Relaxed structures: I4/mmm Gd2BiO2(101) on Ia-3 Y2O3(110)

6 cells of Gd2BiO2(101) on 2 of Y2O3(110), with [13-1] along [1-1-1]; the film is strained by +0.7% and −3.9% in the plane and +1.7% along its normal. The learned potential PET-MAD placed the film on the substrate, for up to three pairs of terminations. DFT then relaxed up to 6 Å on each side of the interface, with the rest of the substrate held and the rest of the film rigid, and the same atoms of each slab alone.

The interface (24 Bi, 48 Gd, 168 O and 80 Y atoms), relaxed in r2SCAN+rVV10:
320
Lattice="9.167 0 0 3.0557 17.2855 0 0 0 46.08" pbc="T T F"
O 5.155 0.825 6.887
Y 1.737 5.123 6.934
O 5.423 8.007 6.9
O 2.099 9.467 6.887
Y 7.848 13.765 6.934
O 11.534 16.65 6.9
O 3.927 5.138 6.974
O 10.038 13.781 6.974
Y 4.38 2.929 7.135
O 8.736 5.522 7.096
Y 7.414 7.263 7.148
Y 10.492 11.571 7.135
O 5.68 14.165 7.096
Y 4.358 15.906 7.148
O 2.05 3.072 7.22
O 8.161 11.714 7.22
Y 7.308 1.183 7.308
O 6.492 3.271 7.282
Y 4.252 9.826 7.308
O 3.436 11.913 7.282
Y 4.395 6.605 8.512
O 8.41 8.548 8.512
Y 10.506 15.248 8.512
O 5.354 17.19 8.512
O 2.039 6.404 8.643
O 8.15 15.047 8.643
O 8.678 2.272 8.797
Y 7.67 4.283 8.763
Y 10.669 8.625 8.83
O 5.622 10.914 8.797
Y 4.615 12.926 8.763
Y 7.613 17.268 8.83
O 6.604 6.33 8.919
O 3.549 14.972 8.919
Y 1.686 2.013 9.115
Y 7.798 10.656 9.115
O 6.793 0.095 9.166
O 4.019 2.173 9.158
O 3.738 8.737 9.166
O 10.13 10.816 9.158
Y 7.839 7.403 10.529
Y 4.783 16.046 10.529
O 6.594 3.25 10.577
O 4.067 5.609 10.556
O 3.539 11.893 10.577
O 10.178 14.252 10.556
Y 7.82 1.367 10.74
O 8.694 5.261 10.66
Y 4.764 10.01 10.74
O 5.639 13.904 10.66
O 2.052 3.471 10.826
Y 1.728 5.679 10.759
O 8.163 12.114 10.826
Y 7.839 14.322 10.759
O 0.85 0.788 10.915
O 10.002 7.836 10.902
O 6.962 9.431 10.915
O 6.947 16.478 10.902
Y 4.398 3.395 10.98
Y 10.509 12.037 10.98
O 3.917 8.638 12.289
O 10.028 17.281 12.289
Y 7.441 4.462 12.365
O 6.838 6.713 12.371
Y 4.385 13.105 12.365
O 3.783 15.356 12.371
O 3.783 1.839 12.527
O 9.894 10.482 12.527
Y 1.528 2.161 12.609
Y 4.583 6.482 12.609
Y 7.639 10.803 12.609
Y 10.695 15.125 12.609
O 8.44 2.482 12.69
O 5.385 11.125 12.69
O 2.329 6.251 12.847
O 8.44 14.893 12.847
O 5.25 4.326 12.928
Y 1.726 8.502 12.852
O 11.361 12.969 12.928
Y 7.838 17.145 12.852
Y 7.838 0.94 14.237
Y 4.782 9.583 14.237
O 2.194 3.515 14.316
O 8.306 5.123 14.324
O 8.306 12.158 14.316
O 5.25 13.766 14.324
O 0.994 0.853 14.397
O 7.106 9.496 14.397
Y 4.385 2.96 14.48
Y 7.441 7.282 14.48
Y 10.496 11.603 14.48
Y 4.385 15.924 14.48
O 5.638 1.08 14.644
O 5.117 7.377 14.635
O 9.64 7.704 14.562
O 2.583 9.722 14.644
O 11.228 16.02 14.635
O 6.584 16.347 14.562
Y 1.329 5.542 14.723
Y 7.441 14.185 14.723
O 5.385 4.231 16.032
O 2.329 12.874 16.032
O 8.173 2.119 16.113
Y 1.329 2.301 16.108
O 5.117 10.761 16.113
Y 7.441 10.944 16.108
O 2.583 6.624 16.27
O 8.694 15.267 16.27
Y 4.583 0 16.351
O 3.529 2.018 16.433
Y 7.639 4.321 16.351
Y 1.528 8.643 16.351
O 9.64 10.661 16.433
Y 4.583 12.964 16.351
Y 4.782 6.342 16.594
O 7.106 6.524 16.589
Y 10.894 14.984 16.594
O 4.05 15.167 16.589
O 9.894 4.412 16.67
O 6.838 13.055 16.67
Y 4.782 3.101 17.979
Y 10.893 11.743 17.979
O 5.638 0.939 18.14
O 0.994 1.265 18.067
O 9.64 7.563 18.058
O 2.583 9.582 18.14
O 7.106 9.908 18.067
O 6.584 16.206 18.058
Y 7.838 1.361 18.222
Y 1.726 5.683 18.222
Y 4.782 10.004 18.222
Y 7.838 14.325 18.222
O 5.117 7.79 18.305
O 11.228 16.432 18.305
O 6.973 3.52 18.378
O 3.917 5.128 18.386
O 3.917 12.163 18.378
O 10.028 13.77 18.386
Y 7.441 7.703 18.465
Y 4.385 16.346 18.465
O 6.959 12.954 19.743
O 0.872 4.343 19.802
Y 10.48 8.778 19.835
O 9.886 11.016 19.838
Y 4.382 0.154 19.859
O 3.785 2.408 19.852
O 6.842 6.174 20.046
O 3.779 14.813 20.014
Y 1.535 2.166 20.076
Y 4.58 6.467 20.117
Y 7.636 10.81 20.076
Y 10.698 15.135 20.09
O 8.443 15.461 20.148
O 2.336 6.808 20.193
O 8.446 1.918 20.343
Y 7.864 4.167 20.317
O 5.389 10.575 20.295
Y 4.792 12.853 20.274
O 8.292 8.651 20.447
O 5.235 17.28 20.44
Y 7.836 13.924 21.692
O 5.266 0.855 21.794
Y 1.782 5.315 21.8
O 2.136 9.383 21.799
O 10.147 13.779 21.809
O 4.05 5.254 21.949
O 5.227 7.851 21.862
Y 10.492 11.594 21.948
O 11.365 16.438 21.867
Y 4.422 3.021 21.976
O 6.611 3.402 22.026
Y 7.418 7.285 21.989
O 3.542 11.996 21.978
O 2.101 3.124 22.063
Y 4.34 9.858 22.123
O 8.186 11.701 22.094
O 5.608 14.024 22.107
Y 4.367 15.912 22.057
O 8.734 5.444 22.157
Y 7.455 1.194 22.3
O 8.146 15.155 23.411
O 5.336 17.262 23.456
O 5.761 10.93 23.641
Y 10.382 15.205 23.559
O 8.739 2.382 23.655
Y 7.708 4.328 23.716
Y 4.415 6.831 23.716
O 8.323 8.556 23.716
Y 4.577 12.858 23.659
Y 7.566 17.236 23.722
O 6.519 6.199 23.79
Y 1.697 2.003 23.853
O 2.112 6.361 23.911
Y 10.681 8.663 23.879
O 4.047 2.291 24.047
Y 8.006 10.711 24.018
O 10.134 10.795 23.978
O 3.388 14.626 24.043
O 3.636 8.992 24.054
O 6.805 0.007 24.171
O 3.524 11.919 25.533
O 8.385 5.293 25.613
Gd 7.483 7.381 25.576
O 5.338 7.878 25.579
Gd 4.925 10.116 25.57
O 1.892 3.021 25.794
O 10.196 14.78 25.773
O 4.531 0.197 25.919
Gd 1.412 5.21 26.094
Gd 4.074 2.375 26.305
Gd 3.091 14.054 26.285
Gd 9.749 16.936 26.387
Gd 2.229 10.831 27.313
Bi 7.823 10.557 27.359
Gd 8.948 13.679 27.404
Bi 10.218 7.965 27.524
Gd 6.386 16.433 27.549
Gd 0.757 2.058 27.603
Gd 4.579 7.537 27.622
O 4.15 9.77 27.623
Gd 7.357 4.767 27.65
O 6.748 6.892 27.689
O 11.001 12.932 27.708
O 2.835 1.303 27.772
O 9.51 4.231 27.817
O 8.495 15.768 27.795
Bi 5.749 13.178 28.085
Bi 6.632 1.892 28.545
Bi 3.888 4.723 28.543
Bi 3.186 16.252 28.545
O 2.572 11.012 29.522
O 5.196 8.182 29.631
O 9.289 13.868 29.595
O 1.186 2.418 29.685
O 7.825 5.319 29.692
O 6.793 16.793 29.656
Gd 4.693 10.334 29.838
Gd 7.287 7.443 29.899
Gd 3.284 1.679 30.019
Gd 9.922 4.577 30.038
Gd 11.394 13.22 29.968
Gd 8.893 16.077 30.019
Gd 9.095 1.301 31.196
Gd 6.548 4.182 31.196
Gd 4.002 7.063 31.196
Gd 10.622 9.944 31.196
Gd 8.076 12.825 31.196
Gd 5.529 15.706 31.196
O 1.996 0.592 31.506
O 8.617 3.473 31.506
O 6.07 6.353 31.506
O 3.524 9.234 31.506
O 10.145 12.115 31.506
O 7.598 14.996 31.506
Bi 5.723 1.141 32.453
Bi 3.177 4.022 32.453
Bi 9.797 6.903 32.453
Bi 7.251 9.784 32.453
Bi 4.705 12.665 32.453
Bi 11.325 15.546 32.453
O 9.446 1.693 33.39
O 6.9 4.574 33.39
O 4.353 7.455 33.39
O 10.974 10.336 33.39
O 8.428 13.217 33.39
O 5.881 16.098 33.39
Gd 2.348 0.984 33.701
Gd 8.968 3.865 33.701
Gd 6.422 6.746 33.701
Gd 3.875 9.627 33.701
Gd 10.496 12.508 33.701
Gd 7.95 15.389 33.701
Gd 8.255 0.663 34.934
Gd 5.709 3.544 34.934
Gd 3.162 6.425 34.934
Gd 9.783 9.306 34.934
Gd 7.237 12.187 34.934
Gd 4.69 15.068 34.934
O 7.779 2.801 35.248
O 5.232 5.682 35.248
O 2.686 8.563 35.248
O 9.306 11.444 35.248
O 6.76 14.324 35.248
O 4.214 17.205 35.248
Bi 4.928 0.517 36.256
Bi 2.381 3.398 36.256
Bi 9.002 6.279 36.256
Bi 6.455 9.159 36.256
Bi 3.909 12.04 36.256
Bi 10.53 14.921 36.256
O 8.629 0.996 37.123
O 6.082 3.877 37.123
O 3.536 6.758 37.123
O 10.156 9.639 37.123
O 7.61 12.52 37.123
O 5.064 15.401 37.123
Gd 1.558 0.272 37.415
Gd 8.179 3.153 37.415
Gd 5.633 6.034 37.415
Gd 3.086 8.915 37.415
Gd 9.707 11.796 37.415
Gd 7.161 14.677 37.415
Gd 7.698 0.191 38.89
Gd 5.152 3.072 38.89
Gd 2.605 5.953 38.89
Gd 9.226 8.834 38.89
Gd 6.68 11.715 38.89
Gd 4.133 14.596 38.89
O 7.139 2.262 39.136
O 4.593 5.143 39.136
O 2.047 8.024 39.136
O 8.667 10.904 39.136
O 6.121 13.785 39.136
O 3.575 16.666 39.136
Bi 4.335 0.006 39.279
Bi 1.789 2.887 39.279
Bi 8.41 5.768 39.279
Bi 5.863 8.649 39.279
Bi 3.317 11.53 39.279
Bi 9.938 14.411 39.279

The strained slab of I4/mmm Gd2BiO2(101) alone (24 Bi, 48 Gd and 48 O atoms), relaxed in r2SCAN+rVV10:
120
Lattice="9.167 0 0 3.0557 17.2855 0 0 0 26.88" pbc="T T F"
O 4.523 0.189 6.681
O 1.98 3.078 6.685
O 8.609 5.963 6.687
O 6.062 8.841 6.685
O 3.513 11.722 6.686
O 10.133 14.6 6.683
Gd 3.987 2.287 7.156
Gd 1.449 5.173 7.163
Gd 8.071 8.056 7.163
Gd 5.519 10.934 7.16
Gd 2.971 13.817 7.16
Gd 9.586 16.695 7.153
Gd 0.785 2.051 8.389
Gd 7.411 4.934 8.388
Gd 4.866 7.811 8.388
Gd 2.317 10.692 8.39
Gd 8.938 13.574 8.392
Gd 6.388 16.452 8.391
O 2.861 1.311 8.658
O 9.487 4.196 8.662
O 6.941 7.078 8.661
O 4.391 9.955 8.659
O 11.014 12.838 8.661
O 8.467 15.719 8.66
Bi 6.666 1.887 9.203
Bi 4.119 4.769 9.209
Bi 1.575 7.644 9.226
Bi 8.188 10.534 9.223
Bi 5.647 13.412 9.223
Bi 3.092 16.301 9.222
O 1.191 2.414 10.518
O 7.811 5.295 10.518
O 5.266 8.174 10.517
O 2.72 11.057 10.517
O 9.342 13.939 10.519
O 6.795 16.82 10.518
Gd 3.284 1.697 10.908
Gd 9.905 4.579 10.911
Gd 7.361 7.459 10.911
Gd 4.814 10.339 10.909
Gd 11.435 13.221 10.911
Gd 8.888 16.102 10.911
Gd 9.112 1.303 12.079
Gd 6.566 4.184 12.079
Gd 4.019 7.065 12.079
Gd 10.64 9.946 12.079
Gd 8.094 12.827 12.079
Gd 5.547 15.708 12.079
O 2.014 0.594 12.39
O 8.635 3.475 12.39
O 6.088 6.356 12.39
O 3.542 9.236 12.39
O 10.162 12.117 12.39
O 7.616 14.998 12.39
Bi 5.741 1.143 13.336
Bi 3.195 4.024 13.336
Bi 9.815 6.905 13.336
Bi 7.269 9.786 13.336
Bi 4.723 12.667 13.336
Bi 11.343 15.548 13.336
O 9.464 1.695 14.274
O 6.917 4.576 14.274
O 4.371 7.457 14.274
O 10.992 10.338 14.274
O 8.445 13.219 14.274
O 5.899 16.1 14.274
Gd 2.365 0.986 14.584
Gd 8.986 3.867 14.584
Gd 6.44 6.748 14.584
Gd 3.893 9.629 14.584
Gd 10.514 12.51 14.584
Gd 7.968 15.391 14.584
Gd 8.273 0.665 15.817
Gd 5.727 3.546 15.817
Gd 3.18 6.427 15.817
Gd 9.801 9.308 15.817
Gd 7.254 12.189 15.817
Gd 4.708 15.07 15.817
O 7.796 2.803 16.131
O 5.25 5.684 16.131
O 2.704 8.565 16.131
O 9.324 11.446 16.131
O 6.778 14.327 16.131
O 4.231 17.208 16.131
Bi 4.945 0.519 17.139
Bi 2.399 3.4 17.139
Bi 9.02 6.281 17.139
Bi 6.473 9.162 17.139
Bi 3.927 12.043 17.139
Bi 10.547 14.923 17.139
O 8.646 0.999 18.006
O 6.1 3.879 18.006
O 3.554 6.76 18.006
O 10.174 9.641 18.006
O 7.628 12.522 18.006
O 5.081 15.403 18.006
Gd 1.576 0.275 18.298
Gd 8.197 3.155 18.298
Gd 5.651 6.037 18.298
Gd 3.104 8.917 18.298
Gd 9.725 11.798 18.298
Gd 7.178 14.679 18.298
Gd 7.716 0.194 19.773
Gd 5.17 3.074 19.773
Gd 2.623 5.955 19.773
Gd 9.244 8.836 19.773
Gd 6.697 11.717 19.773
Gd 4.151 14.598 19.773
O 7.157 2.264 20.019
O 4.611 5.145 20.019
O 2.064 8.026 20.019
O 8.685 10.907 20.019
O 6.139 13.788 20.019
O 3.592 16.668 20.019
Bi 4.353 0.008 20.163
Bi 1.807 2.889 20.163
Bi 8.427 5.77 20.163
Bi 5.881 8.651 20.163
Bi 3.335 11.532 20.163
Bi 9.955 14.413 20.163
